Relaxed structures: amorphous Si54Ca35Al11 oxide

A learned potential made each cell by melting and quenching, and DFT then relaxed it at 0 K.

A cell of the glass, with its volume free (Al4Ca14O62Si21), relaxed in r2SCAN+rVV10:
101
Lattice="11.0039 0 0 0 11.0039 0 0 0 11.0039" pbc="T T T"
Si 0.942 9.305 0.088
Ca 7.626 10.707 0.19
Si 4.53 0.472 0.301
O 5.947 1.304 0.621
Si 6.62 2.81 0.618
Si 5.482 8.519 0.638
O 5.677 3.988 1.092
Ca 2.391 6.674 1.124
O 6.969 8.689 1.239
Ca 1.649 1.509 1.275
O 0.229 4.55 1.299
Ca 6.951 6.11 1.407
O 1.499 8.701 1.428
O 9.054 6.497 1.509
O 3.615 0.267 1.564
O 7.936 2.64 1.557
O 4.266 8.069 1.559
Ca 9.224 8.611 2.062
O 8.521 0.021 2.216
Al 10.232 5.579 2.323
Si 8.444 1.541 2.666
O 0.754 0.281 2.818
O 2.78 2.923 2.801
O 0.534 6.559 2.969
Ca 2.948 9.617 3.029
O 9.804 2.183 3.259
Ca 4.971 4.062 3.357
O 6.326 5.779 3.458
O 9.49 4.756 3.689
O 0.013 8.987 3.74
O 7.251 1.78 3.808
Si 0.177 10.589 4.099
Si 2.289 3.57 4.164
Si 0.664 7.548 4.238
O 8.487 8.213 4.184
Si 10.074 3.411 4.26
O 3.004 4.98 4.37
O 0.676 3.507 4.549
O 2.156 7.787 4.697
O 4.221 9.893 4.8
O 9.756 10.927 4.826
O 6.797 10.389 4.903
Si 6.65 1.029 5.083
Al 6.468 6.279 5.085
Al 8.497 9.781 5.075
O 1.416 10.674 5.189
O 5.181 1.659 5.261
O 10.593 7.068 5.428
O 2.761 2.647 5.524
Si 9.029 7.458 5.556
O 5.84 7.865 5.605
Si 5.446 9.44 5.637
O 9.525 3.008 5.78
O 5.354 5.191 5.922
Ca 3.4 6.536 6.047
O 8.027 6.28 6.053
Si 3.989 1.977 6.336
O 7.586 1.26 6.391
O 8.695 8.772 6.527
Si 1.82 10.969 6.696
Si 8.381 2.579 6.851
Ca 0.761 3.058 6.865
O 3.316 0.629 6.959
O 7.361 3.761 7.173
O 5.65 9.929 7.167
Al 5.693 4.292 7.346
O 0.755 0.902 7.417
O 4.621 2.89 7.508
O 2.073 9.546 7.501
O 10.794 4.942 7.602
O 1.54 6.969 7.747
O 2.316 4.495 7.903
Ca 6.885 8.24 8.018
Ca 8.76 5.287 8.235
O 9.168 2.312 8.265
Si 1.117 5.483 8.323
O 4.367 7.591 8.332
Si 1.289 8.423 8.373
O 10.731 8.856 8.404
Ca 4.046 10.064 8.681
O 5.649 5.304 8.769
Ca 10.458 0.254 9.075
O 8.707 7.19 9.182
O 8.459 9.767 9.328
Si 4.703 6.479 9.467
Si 9.485 8.535 9.482
Ca 3.434 3.462 9.631
Si 8.847 2.607 9.901
O 0.769 5.598 9.938
O 1.839 8.501 9.896
O 3.884 1.116 9.992
O 7.278 3.038 10.107
O 9.725 3.952 10.176
O 1.28 3.022 10.41
O 3.581 5.751 10.356
O 5.75 7.338 10.474
O 9.241 1.265 10.611
Si 0.275 4.226 10.742
O 0.95 10.845 10.706
O 5.195 9.973 10.794
O 10.332 8.748 10.902

A cell of the glass, with its volume free (Al4Ca13O61Si21), relaxed in r2SCAN+rVV10:
99
Lattice="11.1104 0 0 0 11.1104 0 0 0 11.1104" pbc="T T T"
O 2.37 2.886 0.024
Ca 6.37 3.171 0.063
O 8.434 0.89 0.279
O 10.466 10.365 0.284
O 2.157 0.069 0.39
O 8.8 6.734 0.44
O 0.606 6.915 0.636
Si 10.038 0.756 0.717
O 2.768 8.495 0.789
Ca 0.802 4.334 1.105
Si 8.502 5.225 1.067
Ca 10.164 8.483 1.485
Si 1.793 7.431 1.612
O 7.035 5.093 1.655
Ca 4.768 5.883 1.658
O 5.375 2.367 1.869
Ca 3.23 1.406 1.975
O 9.74 4.894 2.088
O 2.548 6.111 2.126
O 10.225 1.049 2.34
O 1.313 2.666 2.584
O 1.129 8.391 2.775
O 1.552 0.147 3.077
Si 0.539 1.424 3.232
O 9.159 9.528 3.343
Si 5.15 2.882 3.391
O 4.601 4.414 3.372
O 9.745 7.093 3.386
O 4.961 7.167 3.588
Si 9.959 5.479 3.65
Al 1.765 9.69 3.774
O 4.131 1.804 4.036
O 3.499 9.502 4.042
O 0.307 5.053 4.133
Ca 8.999 0.421 4.292
O 6.523 3.079 4.321
Ca 2.619 5.147 4.279
Si 9.11 8.275 4.322
Ca 6.578 5.449 4.393
O 8.819 4.996 4.646
Si 4.282 8.182 4.593
O 0.014 1.5 4.75
O 7.623 7.82 4.779
O 6.757 0.639 5.253
O 1.031 9.82 5.36
Ca 4.613 0.193 5.492
Si 7.169 2.165 5.537
O 3.168 7.339 5.537
O 8.754 2.208 5.564
O 5.388 8.89 5.614
O 9.902 8.491 5.716
Ca 10.354 3.641 5.798
Si 6.681 7.978 6.111
O 3.469 4.593 6.286
Si 0.144 8.996 6.435
O 6.196 6.504 6.47
Ca 0.972 0.906 6.834
O 3.388 1.979 6.946
O 6.676 2.879 6.928
O 1.127 3.25 6.895
O 0.92 7.629 6.945
Si 2.567 7.645 7.041
Si 2.696 3.482 7.125
O 7.488 8.838 7.26
O 3.008 9.201 7.362
O 11.048 9.981 7.672
O 4.678 11.056 7.889
Ca 4.886 5.51 8.04
O 9.051 3.509 8.341
O 2.928 6.747 8.294
Si 7.399 3.163 8.351
Si 4.139 9.643 8.434
Al 3.721 1.269 8.529
O 5.312 8.546 8.517
O 3.031 3.926 8.717
Si 6.87 8.925 8.764
O 2.002 1.012 8.951
O 9.288 5.97 9.034
O 9.545 0.176 9.113
O 6.564 4.288 9.089
O 7.332 1.784 9.257
Ca 0.842 6.787 9.445
Al 10.655 9.918 9.487
Si 9.667 4.445 9.556
O 7.159 10.29 9.58
O 7.295 7.647 9.661
Si 8.144 0.485 9.792
O 9.849 8.353 9.752
O 4.492 2.142 9.852
O 0.093 4.554 9.939
O 1.176 9.22 9.897
Si 8.797 7.189 9.963
O 3.718 9.876 9.957
Si 3.576 3.469 10.19
Al 1.491 1.442 10.552
Si 2.379 9.702 10.849
O 8.733 4.172 10.922
O 4.406 4.623 10.902
O 10.986 1.828 11.072

A cell of the glass, with its volume free (Al4Ca14O62Si21), relaxed in r2SCAN+rVV10:
101
Lattice="11.1305 0 0 0 11.1305 0 0 0 11.1305" pbc="T T T"
O 0.83 6.868 0.305
Si 0.538 8.44 0.319
O 9.313 0 0.363
O 10.534 4.358 0.588
O 6.082 4.319 0.956
O 7.736 9.12 0.973
Si 7.187 5.457 1.157
O 8.811 2.465 1.529
O 6.61 6.879 1.687
Ca 4.398 7.944 1.715
O 0.794 9.181 1.706
Al 9.606 0.931 1.815
Si 9.52 3.878 1.756
O 4.092 10.088 1.859
Ca 4.114 3.529 1.969
Ca 2.111 11.063 1.957
O 0.163 1.536 2.084
O 1.774 3.524 2.127
Ca 1.016 5.675 2.112
O 8.422 5.041 2.186
O 3.317 5.908 2.276
Si 7.431 8.224 2.276
Al 5.369 10.536 2.929
Si 0.643 2.804 3.019
O 6.175 8.92 3.018
O 6.763 0.418 3.11
O 10.488 3.871 3.122
O 8.735 7.855 3.093
O 3.681 1.591 3.267
O 9.318 11.127 3.271
Ca 10.601 9.128 3.569
Si 3.629 6.073 3.854
O 0.101 6.773 3.975
O 3.963 7.61 4.137
O 1.145 10.527 4.12
Si 7.953 0.155 4.197
O 4.753 4.91 4.199
O 1.049 2.442 4.527
Ca 8.938 6.056 4.458
O 4.674 10.687 4.597
Si 3.94 1.028 4.741
O 2.31 5.549 4.747
O 6.77 6.484 4.875
O 8.109 1.564 5.026
Al 1.059 0.774 5.153
O 7.033 3.931 5.224
O 7.849 10.04 5.22
Si 5.981 5.177 5.296
Si 1.023 6.498 5.264
Ca 5.997 8.572 5.315
Ca 2.826 9.366 5.301
O 4.726 2.133 5.703
O 2.702 0.755 5.77
Si 7.686 2.688 6.057
O 1.455 7.793 6.072
Ca 2.286 3.751 6.382
O 0.368 5.422 6.364
O 0.009 0.837 6.482
O 9.383 6.98 6.54
O 5.235 5.25 6.724
O 8.982 3.312 6.799
O 4.092 8.612 6.975
Si 5.145 1.763 7.232
O 6.689 2.223 7.279
Si 10.454 6.218 7.441
Ca 8.567 9.301 7.402
O 6.632 8.27 7.507
O 5.08 0.188 7.65
O 8.888 0.539 7.836
Si 10.437 0.856 7.898
O 2.983 5.127 7.996
Si 5.181 8.282 8.128
Si 4.572 5.376 8.225
O 4.161 2.478 8.323
Ca 2.216 7.492 8.265
Si 9.398 3.444 8.363
O 9.941 4.971 8.44
O 10.65 2.38 8.634
O 0.035 7.108 8.559
O 2.608 10.573 8.556
O 4.603 6.915 8.822
O 0.029 10.863 8.84
Si 4.193 10.723 8.91
O 5.511 4.591 9.227
O 4.896 9.346 9.364
O 8.249 3.214 9.451
O 8.145 9.757 9.601
Ca 7.676 0.893 9.67
Si 1.396 10.652 9.676
Si 4.441 2.241 9.995
O 4.279 0.61 10.145
O 1.434 9.099 10.228
O 6.021 2.346 10.339
Al 6.772 3.992 10.253
Ca 10.003 6.196 10.406
O 7.815 5.487 10.791
O 1.523 0.573 10.858
O 3.399 3.008 10.923
O 10.058 8.543 11.043
Si 8.826 9.639 11.019
Ca 1.137 2.751 11.066

A cell of the glass, with its volume free (Al4Ca13O61Si21), relaxed in r2SCAN+rVV10:
99
Lattice="11.0419 0 0 0 11.0419 0 0 0 11.0419" pbc="T T T"
O 3.357 1.97 0.096
Si 1.549 9.8 0.193
O 9.42 10.772 0.179
O 1.324 0.387 0.308
O 1.887 4.318 0.416
O 8.672 8.227 0.534
Al 8.03 0.567 0.707
Al 9.017 3.597 0.677
Si 5.142 7.526 0.909
O 7.748 4.734 0.952
O 5.417 5.888 0.992
Si 2.333 1.376 1.205
O 10.441 4.356 1.28
O 3.614 7.69 1.417
O 8.803 2.014 1.491
Si 0.885 3.961 1.659
O 1.641 9.334 1.762
O 6.962 10.754 1.8
O 1.212 2.394 1.935
O 5.598 3.47 1.927
Si 6.403 4.868 1.861
O 6.046 8.276 2.054
Ca 8.613 6.831 2.306
O 3.086 0.763 2.471
Si 2.722 8.426 2.516
Ca 5.352 1.329 2.676
Si 6.836 9.486 2.826
O 1.32 4.828 2.94
Si 9.078 1.785 3.163
O 6.855 5.515 3.244
O 1.98 7.322 3.411
O 8.138 8.868 3.491
O 10.117 0.665 3.571
O 10.468 6.811 3.551
O 7.564 1.631 3.69
O 9.556 3.297 3.68
Si 0.866 6.174 3.737
O 3.516 9.213 3.671
O 5.863 10.219 4.044
Ca 1.253 0.871 4.165
Ca 6.876 3.72 4.562
Si 4.432 9.896 4.832
O 5.317 2.086 4.877
Ca 9.886 8.688 4.927
O 2.66 2.73 5.077
O 3.622 0.254 5.213
O 1.35 5.82 5.24
Si 9.691 3.567 5.295
O 8.865 5.012 5.456
O 0.986 9.578 5.502
Si 3.911 1.836 5.59
Ca 7.516 0.596 5.67
Al 1.803 4.166 5.73
Ca 2.492 7.862 5.722
O 0.165 3.537 5.823
O 8.842 2.443 6.076
O 4.504 8.917 6.072
O 8.739 9.879 6.483
O 0.832 0.99 6.587
O 6.008 3.93 6.603
O 9.865 7.173 6.794
O 2.933 4.72 6.928
Si 8.959 5.864 6.872
Si 1.163 10.486 6.853
O 4.122 2.056 7.255
O 7.468 6.152 7.517
Si 5.542 2.787 7.678
O 2.529 10.26 7.65
O 6.572 1.542 7.812
Ca 10.416 2.282 7.832
O 9.641 4.66 7.787
Al 6.031 5.224 7.79
O 2.31 7.186 7.922
O 11.007 9.977 7.917
Si 9.376 10.092 7.918
Si 3.204 5.848 8.03
O 4.755 6.364 8
O 8.791 0.494 8.467
Ca 4.206 8.923 8.582
Ca 0.155 7.589 8.686
O 6.49 10.089 8.743
Si 7.155 0.478 8.953
O 5.562 3.818 8.958
Ca 2.567 0.934 9.174
O 1.289 2.864 9.151
O 9.173 9.054 9.187
O 2.98 5.041 9.449
Si 9.801 4.963 9.391
O 0.385 5.315 9.521
Ca 7.383 7.745 9.509
O 9.144 6.342 9.73
Si 1.584 4.265 9.846
O 9.392 3.524 10.01
O 2.775 9.627 10.258
O 7.081 1.154 10.413
O 5.387 7.959 10.452
O 0.2 8.969 10.71
Si 9.612 9.25 10.828
Ca 4.399 3.925 11.012

A cell of the glass, with its volume free (Al4Ca13O59Si20), relaxed in r2SCAN+rVV10:
96
Lattice="10.8727 0 0 0 10.8727 0 0 0 10.8727" pbc="T T T"
Ca 2.625 2.993 0.021
O 8.598 3.296 0.124
O 4.367 6.329 0.092
O 10.819 9.898 0.113
Ca 1.106 7.979 0.356
O 4.582 0.511 0.51
Si 3.091 10.753 0.489
Si 9.932 4.148 0.661
O 8.269 9.365 0.66
O 6.843 7.157 0.796
O 9.463 5.595 1.022
O 9.11 0.941 1.138
Si 9.618 10.259 1.067
Si 3.779 5.748 1.478
O 3.993 4.101 1.637
O 2.231 6.146 1.599
Ca 7.473 4.948 1.671
Si 7.348 8.471 1.694
O 10.307 3.201 1.937
O 2.552 10.858 2.064
O 6.346 2.936 2.221
O 6.137 9.129 2.432
O 1.764 2.502 2.562
O 0.212 7.616 2.565
O 10.024 10.011 2.619
O 4.647 6.381 2.679
Si 4.888 3.169 2.767
O 8.438 7.963 2.859
Si 2.611 1.199 3.104
Al 1.317 6.385 3.105
O 4.1 1.835 3.238
Si 0.442 3.275 3.168
Ca 8.24 1.81 3.289
Si 9.932 8.529 3.268
O 0.786 4.787 3.62
O 8.447 4 3.661
O 6.876 6.022 3.841
Si 5.289 5.746 4.011
O 4.878 4.18 4.094
O 10.715 2.315 4.375
O 2.224 7.084 4.422
O 1.941 0.707 4.514
O 7.875 10.777 4.524
Ca 6.525 8.988 4.56
Si 8.025 5.103 4.697
O 10.147 8.658 4.848
O 9.268 6.004 5.173
O 4.78 6.589 5.287
Si 0.994 1.716 5.482
Si 3.159 6.897 5.746
O 7.501 2.109 5.824
O 1.748 3.048 5.876
Si 7.472 0.462 5.97
O 7.119 4.713 5.993
Ca 0.522 5.088 5.966
Al 9.321 7.588 5.984
Ca 1.584 9.625 6.058
O 5.89 10.716 6.145
O 7.689 8.008 6.413
O 3.38 8.257 6.54
O 0.35 0.828 6.646
O 2.633 5.651 6.564
Al 6.468 3.238 6.76
O 5.008 2.162 6.882
O 10.804 7.18 6.877
O 3.273 0.038 7.079
Si 4.778 0.566 7.156
Ca 6.226 6.56 7.186
O 8.313 0.143 7.288
Ca 3.316 3.683 7.274
Ca 9.363 2.28 7.526
O 10.712 4.256 7.949
O 5.353 4.563 7.862
O 7.308 3.181 8.39
Si 0.096 7.728 8.392
O 1.276 8.865 8.4
O 5.276 0.111 8.674
Ca 3.644 9.056 8.662
Ca 7.742 9.498 8.798
O 9.58 8.317 8.889
Ca 0.612 0.091 9.098
O 2.312 4.287 9.131
Si 0.779 4.784 9.139
Si 6.078 3.916 9.179
O 5.835 7.688 9.178
O 0.665 6.45 9.344
O 9.778 1.452 9.504
O 5.109 2.851 9.931
Al 5.558 1.127 10.113
O 6.515 5.185 10.143
O 7.266 0.991 10.25
O 2.226 0.902 10.415
Si 5.879 6.694 10.435
Si 8.656 1.693 10.606
O 0.36 4.058 10.579
O 2.955 9.234 10.841

A cell of the glass, with its volume free (Al4Ca13O59Si20), relaxed in r2SCAN+rVV10:
96
Lattice="11.0266 0 0 0 11.0266 0 0 0 11.0266" pbc="T T T"
O 8.629 6.509 0.031
O 1.91 1.258 0.121
Si 10.049 7.281 0.396
O 0.751 3.918 0.733
O 6.838 1.905 0.828
Si 5.802 3.116 0.837
Al 1.124 2.311 1.243
O 6.497 4.582 1.181
Al 8.059 5.321 1.258
O 10.837 6.258 1.348
Si 5.643 8.47 1.3
O 9.868 8.652 1.32
O 9.262 4.105 1.433
Si 3.491 6.382 1.508
O 4.9 9.849 1.52
O 1.667 9.927 1.643
Si 10.769 4.683 1.752
O 4.967 7.053 1.842
Ca 3.524 0.395 1.888
O 10.889 1.396 2.025
O 4.665 2.839 1.998
O 2.382 7.407 2.003
O 7.029 8.633 2.204
O 3.425 5.059 2.432
Ca 8.223 2.267 2.647
O 2.22 2.576 2.616
Si 1.904 8.76 2.727
O 7.838 6.149 2.763
Si 3.495 3.519 2.945
Si 10.094 8.866 2.953
O 10.994 4.63 3.326
Si 7.551 7.625 3.3
O 9.889 10.418 3.262
O 0.481 8.32 3.436
Si 10.774 0.723 3.514
O 6.562 1.049 3.553
O 9.005 8.077 3.872
O 2.841 9.273 3.918
Ca 5.837 4.874 4.236
O 1.151 0.551 4.336
O 7.698 3.788 4.267
O 9.894 1.749 4.379
O 3.991 0.633 4.548
O 3.748 3.628 4.522
Si 5.617 0.345 4.585
Ca 0.853 3.173 4.632
O 6.592 7.343 4.586
O 5.667 9.736 4.582
Ca 9.141 5.471 4.662
Al 2.564 10.658 4.904
Si 6.012 8.536 5.567
Ca 8.296 2.366 5.794
O 10.096 4.129 5.98
O 6.26 0.771 6.077
O 4.66 7.851 6.164
O 5.647 4.721 6.461
O 7.146 9.088 6.588
O 2.105 10.284 6.607
O 7.954 6.148 6.801
O 1.302 3.255 6.864
Ca 3.65 3.651 7.026
Si 10.875 3.861 7.343
O 8.786 0.236 7.445
Si 6.621 5.536 7.432
O 4.342 10.823 7.55
Si 5.696 0.645 7.594
Si 4.151 7.141 7.554
Ca 0.995 1.12 7.733
O 3.153 5.898 7.699
O 10.067 2.447 7.812
Si 7.894 9.87 7.824
Si 3.046 9.948 7.899
O 5.58 2.178 8.035
O 5.622 6.707 8.197
O 3.369 8.412 8.291
O 10.896 5.038 8.428
Ca 9.202 6.707 8.628
O 6.63 10.706 8.556
Si 9.261 1.294 8.683
O 2.772 2.111 8.728
O 8.702 8.882 8.728
O 7.059 4.678 8.777
Al 6.561 3.033 9.21
O 2.292 10.64 9.201
O 7.98 2.004 9.327
O 10.407 0.578 9.527
Ca 1.624 5.936 9.582
Si 2.978 1.075 9.918
O 10.947 7.633 10.138
O 5.292 3.46 10.365
Ca 5.619 6.061 10.396
O 4.366 0.723 10.585
O 6.06 8.272 10.802
Ca 0.419 10.103 10.817
Ca 6.313 10.838 10.917
O 3.407 6.066 10.966
